Relaxed structures: amorphous SiO2/HfO2 with an oxide layer of 50% La and 50% Tc

Each slab has the added oxide between SiO2 below and HfO2 above. Learned potentials melted, quenched and relaxed it. DFT then relaxed only its middle, for up to 12 steps.

A slab (Hf24La4O116Si24Tc4), relaxed in r2SCAN:
172
Lattice="10.5 0 0 0 10.5 0 0 0 31" pbc="T T F"
O 3.003 5.303 5.231
O 2.218 7.992 5.265
O 0.328 6.162 5.465
O 0.389 10.054 5.502
O 3.007 0.001 5.794
O 3.948 2.685 5.785
Si 1.937 6.441 5.769
O 8.006 0.011 5.923
O 5.602 4.932 6.012
O 9.13 8.247 5.991
Si 1.809 9.397 6.027
Si 4.059 4.326 6.077
O 8.254 5.712 6.229
Si 9.542 6.713 6.342
Si 9.46 9.825 6.285
Si 3.913 1.186 6.504
O 5.473 0.71 6.66
Si 6.841 5.403 7.009
Si 6.946 0.243 7.166
O 2.064 6.485 7.395
O 3.537 4.511 7.558
O 1.465 8.93 7.59
O 6.519 6.773 7.832
O 9.767 10.467 7.776
O 3.166 1.264 7.949
O 10.076 6.903 7.869
O 6.835 9.361 8.036
O 7.665 1.368 8.117
O 7.048 4.171 8.064
Si 1.074 7.456 8.23
Si 9.141 1.09 8.792
Si 6.793 7.977 8.891
O 10.055 2.446 9.027
Si 3.381 4.325 9.119
Si 3.099 0.541 9.383
O 1.961 3.594 9.437
O 3.723 9.545 9.358
O 4.782 3.639 9.515
Si 6.385 3.882 9.537
O 3.351 5.775 9.822
O 1.315 7.473 9.798
O 8.086 7.783 9.869
O 5.603 7.979 9.99
O 1.656 0.421 10.132
Si 0.506 3.257 10.109
O 8.996 0.359 10.21
O 4.04 1.398 10.38
O 6.986 2.626 10.396
O 6.67 5.21 10.401
Si 4.431 8.828 10.637
O 10.278 4.58 10.721
Si 2.442 6.752 10.681
O 3.37 7.853 11.403
O 0.849 2.447 11.474
Si 8.37 7.65 11.483
Si 1.359 0.929 11.674
O 9.798 6.931 11.736
Si 9.007 0.137 11.805
O 4.878 9.894 11.772
Si 4.309 0.924 11.905
O 1.696 5.935 11.866
Si 6.941 2.441 12.029
Si 6.482 5.355 12.019
Si 0.067 5.542 12.031
O 8.408 9.161 12.107
O 0.079 0.152 12.307
O 7.316 6.73 12.318
O 8.095 1.349 12.44
O 2.77 0.874 12.533
O 5.472 1.86 12.512
O 4.965 5.472 12.457
O 7.145 3.945 12.636
O 0.008 5.003 13.531
La 3.261 5.818 13.818
O 5.333 7.406 14.56
O 2.835 8.33 14.747
O 4.977 10.174 14.754
O 3.701 4.026 14.887
Tc 4.435 8.667 15.259
O 1.038 2.367 15.551
O 7.944 9.175 15.574
O 0.913 10.132 15.579
O 7.927 3.483 15.766
La 10.384 4.523 15.844
O 1.93 5.608 16.282
O 9.633 7.086 16.401
Tc 1.452 0.943 16.484
O 3.155 0.741 16.774
Hf 3.45 4.29 16.776
O 7.097 6.873 16.831
Tc 8.307 8.185 16.865
O 5.346 2.889 16.957
O 4.531 8.458 17.021
Tc 7.069 2.793 17.089
O 7.533 1.179 17.246
O 4.652 5.605 17.563
O 0.528 0.957 17.92
O 2.257 3.256 17.931
O 9.283 9.131 18.038
La 0.993 7.294 18.083
O 10.167 4.622 18.317
O 6.928 8.803 18.305
Hf 5.687 6.981 18.41
O 7.569 3.709 18.461
O 1.836 9.308 18.474
La 4.406 10.128 18.886
O 2.235 5.965 19.542
Hf 1.427 4.01 19.575
O 6.864 6.058 19.735
O 6.423 0.779 19.833
O 9.393 1.006 19.837
O 9.767 6.701 19.804
Hf 8.048 9.947 19.782
Hf 8.746 4.934 19.886
O 4.576 7.826 19.882
Hf 0.933 10.389 19.947
O 1.077 2.093 20.174
O 2.931 0.386 20.262
O 9.783 9.267 20.714
O 2.979 3.695 20.883
O 10.255 4.073 20.916
O 1.581 8.439 20.997
O 7.846 3.334 21.064
O 7.071 8.824 21.099
Hf 2.861 6.903 21.229
Hf 9.803 2.148 21.428
Hf 6.562 1.883 21.519
Hf 6.465 7.066 21.525
Hf 2.786 1.909 21.586
Hf 10.195 7.504 21.563
O 4.679 1.268 22.03
O 4.652 6.242 22.029
O 8.285 6.237 21.958
O 0.979 0.842 22.098
O 8.136 0.853 22.06
O 1.173 6.142 22.055
O 2.899 2.111 23.689
O 6.396 2.112 23.686
O 9.897 2.113 23.687
O 2.899 7.359 23.673
O 6.402 7.362 23.672
O 9.906 7.359 23.67
O 2.902 4.829 23.872
O 6.401 4.832 23.865
O 9.901 4.832 23.87
O 2.9 10.084 23.877
O 6.399 10.086 23.881
O 9.902 10.085 23.875
Hf 1.151 0.7 24.169
Hf 4.65 0.701 24.173
Hf 8.151 0.701 24.17
Hf 1.152 5.947 24.153
Hf 4.651 5.948 24.152
Hf 8.151 5.95 24.151
Hf 2.901 3.364 25.271
Hf 6.4 3.368 25.266
Hf 9.899 3.365 25.269
Hf 2.9 8.608 25.261
Hf 6.401 8.61 25.262
Hf 9.902 8.608 25.258
O 1.146 2.066 25.643
O 4.652 2.069 25.646
O 8.148 2.071 25.642
O 1.15 7.31 25.629
O 4.654 7.316 25.624
O 8.153 7.317 25.624
O 1.151 4.509 25.686
O 4.652 4.513 25.687
O 8.148 4.515 25.685
O 1.151 9.753 25.69
O 4.647 9.756 25.696
O 8.154 9.757 25.691

A slab (Hf24La4O116Si24Tc4), relaxed in r2SCAN:
172
Lattice="10.5 0 0 0 10.5 0 0 0 31" pbc="T T F"
O 2.867 2.865 5.432
O 5.545 3.432 5.399
O 0.218 3.483 5.394
O 0.972 0.906 5.531
O 7.656 1.917 5.468
O 0.403 8.743 5.588
O 8.999 10.304 5.587
O 10.279 6.094 5.705
O 8.203 4.44 5.803
Si 1.363 2.436 5.921
Si 7.058 3.302 6.016
O 2.228 7.192 6.117
Si 0.024 10.211 6.109
Si 9.795 4.607 6.155
Si 7.805 0.562 6.332
Si 4.264 2.882 6.279
Si 0.621 7.326 6.328
O 6.435 10.212 6.328
O 4.045 9.175 6.578
O 4.459 1.349 6.807
Si 3.308 7.849 7.126
Si 5.028 10.358 7.111
O 4.31 6.599 7.416
O 1.403 2.57 7.543
O 4.238 3.925 7.536
O 6.815 3.069 7.587
O 0.079 10.281 7.746
O 10.083 4.404 7.766
O 8.265 0.832 7.878
O 2.075 5.135 7.948
O 0.199 7.421 7.912
Si 3.682 5.298 8.169
Si 1.043 3.939 8.342
O 2.537 8.238 8.515
O 5.268 10.115 8.69
Si 9.358 0.05 8.799
Si 7.199 2.958 9.148
Si 1.145 7.683 9.214
O 8.443 9.283 9.194
O 8.767 2.781 9.564
O 6.856 4.444 9.703
O 8.331 6.734 9.712
O 6.374 1.758 9.845
O 3.925 5.247 9.756
O 0.743 3.722 9.911
Si 5.47 0.424 10.096
O 10.15 0.575 10.137
O 1.722 6.579 10.246
Si 8.917 8.151 10.235
O 0.049 8.328 10.244
Si 9.787 3.472 10.631
Si 7.72 5.497 10.564
O 4.085 0.94 10.742
Si 3.057 6.004 10.9
O 6.164 9.857 11.09
O 9.035 4.779 11.209
O 4.127 7.057 11.52
Si 0.189 0.999 11.627
O 6.696 6.014 11.672
O 8.276 8.412 11.693
O 1.781 1.022 11.888
O 10.096 2.491 11.87
O 2.584 5.025 12.092
Si 3.4 1.221 12.202
Si 6.938 9.122 12.303
Si 5.405 6.599 12.418
O 3.756 2.798 12.629
O 9.947 0.046 12.733
Si 3.584 4.305 13.14
O 5.971 7.99 13.054
O 4.87 5.317 13.32
O 3.988 0.308 13.354
O 7.362 10.158 13.442
Tc 9.342 10.068 14.431
O 9.287 8.404 14.536
O 2.869 4.307 14.632
O 0.016 4.216 14.688
La 5.464 0.196 15.136
O 2.738 7.2 15.16
O 0.3 10.486 15.249
O 8.234 0.312 15.586
O 4.93 2.605 15.636
Tc 1.387 4.106 15.657
O 3.212 9.792 16.054
O 1.389 2.562 16.391
Tc 2.726 8.197 16.505
O 6.257 8.969 16.534
O 1.264 5.282 16.857
O 1.173 8.393 17.17
O 6.359 1.186 17.339
Tc 5.17 2.756 17.356
O 6.557 3.84 17.495
La 6.529 6.86 17.578
Hf 7.655 10.104 17.61
O 3.895 7.638 17.679
O 4.024 4.058 17.818
O 8.452 8.204 17.844
La 1.088 0.528 17.876
O 9.356 0.653 17.88
O 3.911 1.418 17.868
O 7.801 6.301 19.43
La 9.197 4.37 19.54
O 2.596 9.768 19.467
O 0.173 2.283 19.562
O 5.245 6.328 19.574
O 10.464 6.43 19.639
O 7.776 9.896 19.623
O 7.944 2.476 19.687
O 5.272 2.691 19.657
O 2.725 6.188 19.719
O 5.128 9.645 19.72
O 10.424 9.694 19.719
O 2.743 2.709 19.77
Hf 9.134 7.937 19.852
Hf 3.919 0.959 19.97
Hf 3.822 4.448 20.009
Hf 3.833 7.96 20.017
Hf 9.124 0.937 20.125
Hf 1.32 2.679 21.246
Hf 6.601 2.692 21.213
Hf 1.244 6.2 21.203
Hf 6.547 6.188 21.19
O 7.618 4.477 21.314
O 7.659 7.971 21.313
Hf 1.267 9.678 21.259
Hf 6.481 9.712 21.262
O 2.436 0.881 21.43
O 2.415 7.999 21.43
O 2.416 4.46 21.489
O 7.668 0.901 21.621
O 5.138 0.956 21.639
O 10.439 4.397 21.559
O 5.111 4.499 21.611
O 10.403 0.934 21.732
O 5.101 7.922 21.661
O 10.372 7.975 21.679
O 1.02 2.697 23.342
O 6.269 2.696 23.34
O 1.021 6.197 23.343
O 6.271 6.198 23.342
O 1.021 9.696 23.341
O 6.271 9.696 23.342
O 3.742 2.695 23.536
O 8.993 2.694 23.535
O 3.742 6.193 23.537
O 8.993 6.193 23.537
O 3.743 9.692 23.537
O 8.992 9.693 23.537
Hf 4.856 0.944 23.824
Hf 10.106 0.944 23.824
Hf 4.856 4.443 23.825
Hf 10.108 4.443 23.825
Hf 4.857 7.943 23.826
Hf 10.107 7.944 23.826
Hf 2.27 2.692 24.925
Hf 7.52 2.692 24.925
Hf 2.27 6.192 24.928
Hf 7.521 6.192 24.927
Hf 2.271 9.69 24.927
Hf 7.521 9.691 24.925
O 0.975 0.946 25.299
O 3.416 0.942 25.348
O 6.224 0.947 25.298
O 8.666 0.941 25.348
O 0.974 4.446 25.299
O 6.225 4.446 25.297
O 8.666 4.442 25.35
O 0.974 7.947 25.301
O 3.415 7.94 25.35
O 6.224 7.946 25.301
O 8.665 7.941 25.349
O 3.416 4.442 25.351

A slab (Hf24La4O116Si24Tc4), relaxed in r2SCAN:
172
Lattice="10.5 0 0 0 10.5 0 0 0 31" pbc="T T F"
O 1.528 5.65 5.229
O 10.086 7.745 5.328
O 2.357 2.89 5.43
O 7.409 8.107 5.417
O 4.692 8.739 5.37
O 2.846 0.21 5.478
O 0.362 1.265 5.504
O 2.122 8.178 5.849
O 3.949 4.829 5.854
Si 0.961 7.053 5.91
O 8.904 10.155 5.898
Si 1.901 1.433 5.992
Si 2.369 4.428 5.984
Si 8.849 8.543 6.049
O 8.444 2.309 6.129
O 6.804 4.389 6.142
Si 3.306 9.261 6.076
Si 5.981 8.136 6.18
Si 9.491 1.085 6.349
Si 5.364 5.053 6.623
O 5.612 6.641 6.663
Si 8.04 3.655 6.953
O 9.398 4.539 7.205
O 1.598 4.3 7.439
O 0.579 6.617 7.428
O 6.166 9.104 7.488
O 1.927 1.31 7.625
O 8.875 8.168 7.623
O 3.611 9.394 7.676
O 9.86 1.13 7.937
Si 0.256 5.11 7.943
O 5.057 4.369 8.054
O 7.438 3.297 8.43
Si 4.966 9.235 8.567
Si 0.757 1.27 8.741
Si 6.099 3.87 9.172
Si 8.937 8.021 9.21
O 0.122 5.015 9.531
O 4.811 7.842 9.457
O 8.321 6.574 9.599
O 0.932 2.538 9.692
O 5.16 10.381 9.699
O 0.966 10.475 9.671
O 10.428 8.058 9.764
O 5.389 2.728 10.034
O 2.384 8.268 10.123
O 8.131 9.134 10.081
O 6.358 5.089 10.217
Si 1.019 9.045 10.399
Si 0.39 3.775 10.54
Si 3.777 7.768 10.734
Si 7.423 6.102 10.858
O 9.476 3.258 11.172
Si 5.142 10.292 11.344
O 3.564 6.28 11.359
O 1.528 4.32 11.579
O 6.873 7.428 11.609
Si 7.65 8.872 11.622
Si 5.271 2.737 11.65
O 4.249 8.984 11.751
O 4.725 1.23 11.98
O 8.232 5.299 12.024
O 0.81 9.232 11.981
O 6.625 10.053 11.959
O 4.169 3.831 12.126
O 6.821 2.999 12.18
Si 2.986 4.967 12.193
Si 8.314 3.668 12.274
O 8.845 8.833 12.697
Si 10.358 9.054 13.292
O 2.477 5.363 13.645
O 9.025 3.429 13.677
La 0.261 5.343 14.085
O 0.326 7.783 14.196
O 10.493 10.354 14.24
O 4.661 1.526 15.347
La 9.61 1.773 15.329
O 6.372 9.844 15.265
O 5.656 4.081 15.446
O 3.606 9.446 15.696
O 0.074 3.874 15.796
O 8.996 6.394 15.912
Tc 4.994 10.497 16.011
O 7.319 2 16.243
La 1.285 9.07 16.198
O 8.925 9.155 16.272
O 0.468 0.655 16.792
Tc 6.407 3.384 16.786
Tc 8.379 7.667 16.903
O 4.195 5.613 16.996
O 6.71 7.639 17.039
O 1.485 6.509 17.094
O 7.548 4.529 17.393
O 5.26 0.161 17.723
La 10.121 4.761 17.788
O 5.255 2.868 17.994
Tc 2.938 5.898 18.045
O 1.976 4.295 18.178
O 9.226 7.441 18.439
O 1.755 9.562 18.473
Hf 0.795 0.917 18.726
O 9.863 2.529 18.654
O 3.261 7.486 18.692
O 2.591 1.786 18.794
Hf 4.608 1.31 19.601
O 3.501 5.188 19.804
O 10.307 10.055 20.031
Hf 2.267 3.428 20.097
O 4.177 9.881 20.093
O 7.842 4.348 20.151
O 0.326 4.596 20.218
O 7.216 7.105 20.169
Hf 2.362 8.768 20.286
O 7.473 9.568 20.258
O 6.341 1.502 20.508
Hf 9.099 8.354 20.519
Hf 9.294 3.179 20.572
O 0.728 7.455 20.639
O 0.869 1.962 20.721
O 3.857 2.643 20.849
Hf 5.63 8.336 20.855
O 3.678 7.475 21.122
Hf 7.368 5.643 21.683
Hf 7.336 0.399 21.76
O 8.977 1.629 21.796
Hf 4.125 5.591 21.849
Hf 0.345 5.81 21.832
Hf 0.238 0.427 21.867
O 9.08 6.89 21.895
O 1.876 9.745 22.013
O 2.179 4.707 22.147
O 5.706 4.42 22.207
O 5.723 6.871 22.221
O 9.297 4.41 22.294
O 5.858 9.612 22.326
O 9.181 9.57 22.266
O 0.424 0.368 23.933
O 3.925 0.366 23.935
O 7.427 0.369 23.934
O 0.427 5.616 23.932
O 3.926 5.617 23.93
O 7.425 5.619 23.932
O 0.43 3.09 24.128
O 3.928 3.09 24.129
O 7.428 3.092 24.128
O 0.432 8.341 24.13
O 3.928 8.34 24.13
O 7.428 8.342 24.129
Hf 2.179 4.205 24.416
Hf 5.678 4.205 24.416
Hf 9.179 4.205 24.415
Hf 2.181 9.455 24.42
Hf 5.678 9.456 24.419
Hf 9.18 9.455 24.417
Hf 0.428 1.619 25.517
Hf 3.928 1.62 25.519
Hf 7.429 1.62 25.517
Hf 0.429 6.869 25.516
Hf 3.928 6.867 25.517
Hf 7.427 6.869 25.516
O 2.176 0.327 25.889
O 5.678 0.327 25.889
O 9.178 0.323 25.889
O 2.179 2.768 25.946
O 5.679 2.767 25.943
O 9.178 2.764 25.94
O 2.18 5.576 25.886
O 5.676 5.576 25.887
O 9.177 5.573 25.887
O 2.179 8.017 25.948
O 5.678 8.016 25.945
O 9.179 8.013 25.94

A slab (Hf24La4O116Si24Tc4), relaxed in r2SCAN:
172
Lattice="10.5 0 0 0 10.5 0 0 0 31" pbc="T T F"
O 2.196 9.582 5.269
O 3.457 1.497 5.408
O 4.907 9.695 5.428
O 2.229 6.995 5.554
O 3.56 4.339 5.651
O 10.252 8.343 5.785
Si 3.481 10.419 5.839
Si 1.383 8.343 5.988
O 7.583 8.795 6.039
Si 3.714 2.834 6.338
Si 2.72 5.62 6.318
O 10.402 2.577 6.549
Si 6.082 9.27 6.504
O 9.355 0.16 6.624
O 1.267 4.969 6.639
Si 9.071 9.065 6.695
O 5.261 2.635 6.859
O 6.335 0.138 7.319
Si 0.986 3.529 7.313
Si 9.438 1.567 7.405
O 2.467 2.821 7.435
O 5.471 8.047 7.368
O 3.37 10.364 7.48
O 7.912 2.169 7.558
O 3.667 6.087 7.564
O 1.453 8.596 7.594
Si 6.341 1.71 7.675
O 9.073 8.654 8.284
Si 4.519 7.212 8.377
Si 2.511 9.425 8.498
O 0.241 3.894 8.686
O 10.253 1.353 8.799
O 7.394 4.243 9.048
O 9.43 6.233 9.025
O 3.45 8.221 9.088
O 5.885 1.661 9.242
O 5.542 6.88 9.584
Si 9.163 7.719 9.599
O 1.633 10.122 9.65
O 4.823 4.43 9.845
Si 10.327 5.023 9.776
Si 0.675 0.894 10.012
O 5.682 9.515 10.027
O 1.836 2.006 10.341
Tc 6.402 4.349 10.399
Si 5.79 0.585 10.458
O 1.131 5.847 10.474
O 7.783 7.944 10.485
Si 6.142 8.053 10.551
O 10.296 8.039 10.75
O 9.619 4.23 10.962
O 7.248 0.55 11.209
O 10.073 0.61 11.181
O 4.339 0.923 11.181
O 6.918 5.628 11.449
Si 3.032 1.887 11.46
O 6.519 2.998 11.555
Si 0.809 7.016 11.594
O 3.556 3.349 11.824
Si 8.657 0.635 12.003
O 5.648 7.861 12.089
O 2 7.838 12.364
O 2.045 1.479 12.721
O 4.261 5.591 12.66
O 10.492 6.292 12.782
O 8.653 1.974 12.916
La 0.113 3.885 12.992
O 8.676 9.793 12.964
Si 3.886 4.104 13.226
La 8.292 7.009 13.213
Si 5.082 6.841 13.286
Hf 7.207 3.28 13.529
O 8.475 4.675 13.703
O 5.236 3.566 13.939
Si 2.521 8.242 13.891
O 2.944 9.826 13.898
Si 1.915 0.587 14.101
O 2.511 4.022 14.117
O 6.327 6.504 14.209
O 3.956 7.542 14.219
O 0.401 10.471 14.166
Si 9.417 9.847 14.445
O 9.455 8.322 14.976
O 0.018 2.76 15.139
O 1.583 7.91 15.147
O 2.274 1.563 15.34
O 8.628 0.297 15.453
O 7.388 2.621 15.521
O 4.771 1.787 15.888
Tc 1.733 3.353 16.025
O 1.059 4.927 16.039
Hf 9.899 1.362 16.575
Tc 5.98 2.685 16.608
Hf 0.374 8.234 16.733
O 3.2 3.711 16.883
O 5.636 4.347 16.853
O 0.393 10.126 16.989
La 3.785 6.189 17.213
O 1.063 2.473 17.445
O 6.108 7.502 17.369
O 8.955 7.599 17.529
O 1.749 7.244 17.789
O 8.894 2.035 18.021
O 6.202 1.92 18.127
Tc 7.45 7.681 18.416
O 3.599 5.947 19.287
O 7.321 9.145 19.316
O 7.423 6.407 19.485
O 3.66 8.722 19.641
O 0.506 8.676 19.683
La 2.013 2.261 19.837
O 4.13 3.369 19.839
O 0.172 3.825 19.777
O 7.362 3.775 19.865
Hf 2.145 7.522 19.86
Hf 9.084 2.522 19.977
Hf 5.857 2.391 20.276
O 10.391 1.057 20.355
O 5.222 0.565 20.728
O 7.633 1.274 20.765
O 2.287 0.478 21.137
Hf 3.847 4.888 21.22
O 1.961 5.985 21.196
Hf 3.871 9.724 21.325
Hf 0.444 9.862 21.257
O 5.553 5.895 21.381
O 9.127 6.038 21.399
Hf 7.24 9.938 21.405
Hf 0.245 4.899 21.472
Hf 7.365 5.058 21.459
O 2.113 3.531 21.823
O 2.099 8.558 21.819
O 9.031 9.136 21.766
O 5.678 3.416 21.927
O 9.105 3.478 21.887
O 5.668 8.771 21.883
O 0.35 4.668 23.506
O 3.849 4.667 23.508
O 7.352 4.669 23.507
O 0.35 9.917 23.489
O 3.847 9.916 23.488
O 7.349 9.916 23.49
O 0.352 2.146 23.698
O 3.854 2.143 23.697
O 7.353 2.145 23.699
O 0.35 7.39 23.689
O 3.852 7.391 23.691
O 7.351 7.39 23.69
Hf 2.103 3.259 23.993
Hf 5.602 3.259 23.994
Hf 9.102 3.261 23.993
Hf 2.101 8.508 23.973
Hf 5.602 8.507 23.973
Hf 9.102 8.506 23.973
Hf 0.352 0.67 25.076
Hf 3.852 0.669 25.076
Hf 7.353 0.67 25.078
Hf 0.351 5.926 25.086
Hf 3.851 5.928 25.087
Hf 7.351 5.927 25.087
O 2.102 9.882 25.441
O 5.6 9.882 25.44
O 9.104 9.88 25.441
O 2.103 1.821 25.513
O 5.604 1.82 25.515
O 9.102 1.819 25.515
O 2.099 4.635 25.462
O 5.601 4.635 25.462
O 9.1 4.635 25.462
O 2.1 7.077 25.506
O 5.601 7.077 25.508
O 9.101 7.076 25.508

A slab (Hf24La4O116Si24Tc4), relaxed in r2SCAN:
172
Lattice="10.5 0 0 0 10.5 0 0 0 31" pbc="T T F"
O 2.8 1.732 5.156
O 3.78 4.45 5.25
O 2.109 9.531 5.389
O 5.702 6.305 5.505
O 2.849 6.98 5.581
Si 3.501 2.99 5.939
Si 4.111 5.93 5.9
O 8.087 7.658 5.975
Si 2.239 0.499 6.087
Si 1.842 8.138 6.23
O 0.204 7.961 6.287
O 4.866 2.257 6.429
O 8.111 5.045 6.377
Si 7.133 6.383 6.377
O 0.777 1.049 6.514
O 9.102 10.183 6.492
Si 9.228 8.556 6.744
O 8.94 2.442 6.802
Si 9.775 1.052 7.101
O 2.535 3.349 7.203
O 3.264 0.193 7.368
Si 8.142 3.76 7.402
O 4.159 5.885 7.524
O 6.579 3.515 7.68
O 2.259 8.384 7.799
Si 5.511 2.351 7.903
O 6.653 6.576 7.919
O 4.837 8.443 7.933
O 8.918 8.432 8.335
Si 3.508 9.333 8.262
Si 5.133 6.892 8.367
O 6.283 1.079 8.549
O 9.939 0.973 8.721
Si 2.794 3.078 8.772
O 8.663 4.085 8.913
O 4.367 2.756 8.972
O 1.901 1.716 9.249
O 2.296 4.324 9.641
Si 0.63 0.826 9.819
Si 9.192 9.132 9.787
O 3.565 9.849 9.786
O 4.902 6.455 9.883
Si 6.929 0.909 10.036
O 0.25 9.688 10.019
O 8.037 10.266 10.051
Si 8.065 3.865 10.407
O 6.669 4.63 10.526
O 7.649 2.259 10.661
O 8.756 8.038 10.896
O 5.684 0.574 11.023
Si 5.382 5.431 11.046
Si 4.466 9.983 11.134
Si 2.601 4.626 11.216
O 0.416 1.388 11.308
O 4.213 4.371 11.417
O 5.088 8.557 11.424
O 9.067 4.25 11.614
O 2.293 6.116 11.667
O 1.79 3.526 12.082
O 5.793 6.255 12.353
O 3.539 10.428 12.354
Si 8.435 7.989 12.487
Si 0.942 2.26 12.591
Si 5.494 7.788 12.81
O 8.493 6.475 12.908
Si 9.222 5.058 13.124
O 6.992 8.504 13.068
O 9.691 8.852 13.111
O 10.125 2.433 13.47
O 1.938 1.45 13.574
La 7.997 2.177 13.557
O 0.193 5.394 13.624
Si 2.735 0.06 13.742
La 2.018 6.837 13.709
O 4.288 7.794 13.847
O 1.539 9.37 13.771
O 8.196 4.21 14.065
Tc 10.317 9.627 14.732
O 8.907 0.11 14.793
O 3.561 0.118 15.103
O 2.442 4.952 15.462
O 10.05 8.195 15.648
O 0.785 0.036 15.842
O 7.002 1.641 16.024
O 6.658 9.465 16.442
O 2.357 7.457 16.592
O 1.12 2.82 16.736
Tc 2.189 4.128 16.93
La 2.919 0.812 17.146
Tc 6.858 0.427 17.221
O 3.649 3.355 17.37
O 4.244 8.979 17.822
Tc 3.435 7.505 17.921
O 5.407 0.771 18.149
O 4.569 6.213 18.115
O 8.309 0.294 18.186
O 1.627 5.236 18.156
La 10.044 8.406 18.156
O 8.671 6.748 18.353
O 1.433 10.388 18.448
O 2.55 7.485 19.429
O 3.238 1.812 19.965
O 6.837 4.494 20.076
Hf 8.508 5.932 20.128
O 6.685 6.996 20.137
O 10.442 7.069 20.084
O 10.207 1.68 20.185
O 6.808 1.766 20.211
O 10.245 4.537 20.184
O 10.053 9.64 20.181
O 6.723 9.767 20.221
O 3.287 4.766 20.252
O 3.365 9.85 20.288
Hf 1.488 0.555 20.372
Hf 5.202 5.65 20.375
Hf 5.04 0.61 20.516
Hf 1.415 5.69 20.467
Hf 8.472 0.577 20.572
Hf 3.239 3.161 21.626
O 4.748 7.255 21.57
Hf 6.719 8.382 21.639
Hf 10.218 3.141 21.684
Hf 6.847 3.195 21.694
O 8.53 7.276 21.735
Hf 10.262 8.354 21.723
Hf 3.217 8.518 21.752
O 1.547 2.062 21.86
O 4.957 2.052 21.911
O 1.633 7.223 21.858
O 8.52 1.98 22.04
O 1.481 4.537 22.135
O 8.498 4.512 22.128
O 5.126 4.571 22.099
O 1.436 9.803 22.083
O 5.041 9.792 22.18
O 8.477 9.77 22.174
O 3.257 3.39 23.81
O 6.757 3.389 23.812
O 10.257 3.391 23.814
O 3.258 8.639 23.811
O 6.757 8.64 23.811
O 10.256 8.641 23.81
O 3.258 0.666 24.006
O 6.758 0.667 24.008
O 10.257 0.668 24.008
O 3.258 5.917 24.008
O 6.759 5.916 24.008
O 10.259 5.919 24.004
Hf 1.507 4.805 24.296
Hf 5.007 4.805 24.296
Hf 8.508 4.804 24.295
Hf 1.506 10.055 24.293
Hf 5.008 10.054 24.295
Hf 8.506 10.055 24.295
Hf 3.258 2.14 25.394
Hf 6.757 2.142 25.396
Hf 10.258 2.14 25.396
Hf 3.258 7.39 25.395
Hf 6.759 7.389 25.395
Hf 10.258 7.389 25.394
O 1.507 0.994 25.818
O 5.007 0.994 25.82
O 8.508 0.996 25.82
O 1.51 3.435 25.768
O 5.003 3.435 25.769
O 8.504 3.436 25.77
O 1.506 6.244 25.82
O 5.008 6.244 25.82
O 8.51 6.244 25.82
O 1.506 8.685 25.766
O 5.007 8.684 25.768
O 8.506 8.685 25.768
